Relaxed structures: TaSnSe2

In TaSnSe2, one Sn atom in 9 was replaced by Sb or Bi. All runs used one cell of 36 atoms, in which the atoms and the lattice relaxed.

TaSnSe2 (P-6m2), relaxed in PBEsol:
{"group": "P-6m2", "cell": {"a": 3.391, "c": 9.184}, "sites": [["Se", "2g", 0, 0, 0.1816], ["Sn", "1b", 0, 0, 0.5], ["Ta", "1e", "2/3", "1/3", 0]]}

TaSnSe2 (P-6m2), relaxed in HSE06:
{"group": "P-6m2", "cell": {"a": 3.419, "c": 9.227}, "sites": [["Se", "2g", 0, 0, 0.3202], ["Sn", "1a", 0, 0, 0], ["Ta", "1d", "1/3", "2/3", 0.5]]}

Sb substituting for Sn in TaSnSe2 (P-6m2), 1 in 9, relaxed in r2SCAN:
{"group": "R3m", "cell": {"a": 10.321, "c": 27.714}, "sites": [["Sb", "3a", 0, 0, 0], ["Se", "3a", 0, 0, 0.1065], ["Se", "3a", 0, 0, 0.2263], ["Se", "3a", 0, 0, 0.4402], ["Se", "3a", 0, 0, 0.5598], ["Se", "3a", 0, 0, 0.7737], ["Se", "3a", 0, 0, 0.8935], ["Se", "18c", 0.0002, 0.3337, 0.4402], ["Se", "18c", 0.0002, 0.3335, 0.2265], ["Sn", "3a", 0, 0, 0.3332], ["Sn", "3a", 0, 0, 0.6668], ["Sn", "18c", 0.0027, 0.336, 0.6667], ["Ta", "9b", 0.1109, 0.5555, 0.1666], ["Ta", "9b", 0.1111, 0.5555, 0.8332], ["Ta", "9b", 0.1111, 0.2222, 0.8335]]}

Sb substituting for Sn in TaSnSe2 (P-6m2), 1 in 9, relaxed in PBEsol:
{"group": "R3m", "cell": {"a": 10.182, "c": 27.544}, "sites": [["Sb", "3a", 0, 0, 0], ["Se", "3a", 0, 0, 0.1058], ["Se", "3a", 0, 0, 0.227], ["Se", "3a", 0, 0, 0.4395], ["Se", "3a", 0, 0, 0.5604], ["Se", "3a", 0, 0, 0.773], ["Se", "3a", 0, 0, 0.8942], ["Se", "18c", 0.0002, 0.3337, 0.4395], ["Se", "18c", 0.0002, 0.3334, 0.2271], ["Sn", "3a", 0, 0, 0.3332], ["Sn", "3a", 0, 0, 0.6668], ["Sn", "18c", 0.0023, 0.3355, 0.6667], ["Ta", "9b", 0.1108, 0.5554, 0.1666], ["Ta", "9b", 0.1111, 0.2221, 0.8335], ["Ta", "9b", 0.1111, 0.2222, 0.1665]]}

Sb substituting for Sn in TaSnSe2 (P-6m2), 1 in 9, relaxed in HSE06:
{"group": "R3m", "cell": {"a": 10.269, "c": 27.665}, "sites": [["Sb", "3a", 0, 0, 0], ["Se", "3a", 0, 0, 0.1063], ["Se", "3a", 0, 0, 0.2263], ["Se", "3a", 0, 0, 0.4401], ["Se", "3a", 0, 0, 0.5598], ["Se", "3a", 0, 0, 0.7736], ["Se", "3a", 0, 0, 0.8938], ["Se", "18c", 0.0002, 0.3338, 0.4402], ["Se", "18c", 0.0002, 0.3335, 0.2265], ["Sn", "3a", 0, 0, 0.3332], ["Sn", "3a", 0, 0, 0.6668], ["Sn", "18c", 0.003, 0.3362, 0.6667], ["Ta", "9b", 0.1108, 0.5554, 0.1666], ["Ta", "9b", 0.111, 0.2221, 0.8336], ["Ta", "9b", 0.1111, 0.2222, 0.1665]]}

Bi substituting for Sn in TaSnSe2 (P-6m2), 1 in 9, relaxed in r2SCAN:
{"group": "R3m", "cell": {"a": 10.331, "c": 27.762}, "sites": [["Bi", "3a", 0, 0, 0.0001], ["Se", "3a", 0, 0, 0.1072], ["Se", "3a", 0, 0, 0.2262], ["Se", "3a", 0, 0, 0.4403], ["Se", "3a", 0, 0, 0.5597], ["Se", "3a", 0, 0, 0.7738], ["Se", "3a", 0, 0, 0.8928], ["Se", "18c", 0, 0.3334, 0.2264], ["Se", "18c", 0.0001, 0.3333, 0.4403], ["Sn", "3a", 0, 0, 0.3332], ["Sn", "3a", 0, 0, 0.6668], ["Sn", "18c", 0.0004, 0.3348, 0], ["Ta", "9b", 0.1104, 0.5552, 0.8333], ["Ta", "9b", 0.1106, 0.5553, 0.5], ["Ta", "9b", 0.1111, 0.5555, 0.1667]]}

Bi substituting for Sn in TaSnSe2 (P-6m2), 1 in 9, relaxed in PBEsol:
{"group": "R3m", "cell": {"a": 10.192, "c": 27.594}, "sites": [["Bi", "3a", 0, 0, 0.9999], ["Se", "3a", 0, 0, 0.1066], ["Se", "3a", 0, 0, 0.2269], ["Se", "3a", 0, 0, 0.4396], ["Se", "3a", 0, 0, 0.5604], ["Se", "3a", 0, 0, 0.7731], ["Se", "3a", 0, 0, 0.8933], ["Se", "18c", 0.0001, 0.3333, 0.2271], ["Se", "18c", 0.0001, 0.3334, 0.1063], ["Sn", "3a", 0, 0, 0.3332], ["Sn", "3a", 0, 0, 0.6668], ["Sn", "18c", 0.0014, 0.3336, 0.3333], ["Ta", "9b", 0.2219, 0.4438, 0.5], ["Ta", "9b", 0.222, 0.4439, 0.8333], ["Ta", "9b", 0.2222, 0.4443, 0.1667]]}

Bi substituting for Sn in TaSnSe2 (P-6m2), 1 in 9, relaxed in HSE06:
{"group": "R3m", "cell": {"a": 10.28, "c": 27.724}, "sites": [["Bi", "3a", 0, 0, 0.0001], ["Se", "3a", 0, 0, 0.1071], ["Se", "3a", 0, 0, 0.2262], ["Se", "3a", 0, 0, 0.4403], ["Se", "3a", 0, 0, 0.5597], ["Se", "3a", 0, 0, 0.7737], ["Se", "3a", 0, 0, 0.893], ["Se", "18c", 0, 0.3335, 0.2264], ["Se", "18c", 0.0001, 0.3334, 0.4402], ["Sn", "3a", 0, 0, 0.3332], ["Sn", "3a", 0, 0, 0.6667], ["Sn", "18c", 0.0002, 0.334, 0], ["Ta", "9b", 0.1105, 0.5553, 0.8333], ["Ta", "9b", 0.1107, 0.5554, 0.5001], ["Ta", "9b", 0.111, 0.5555, 0.1667]]}
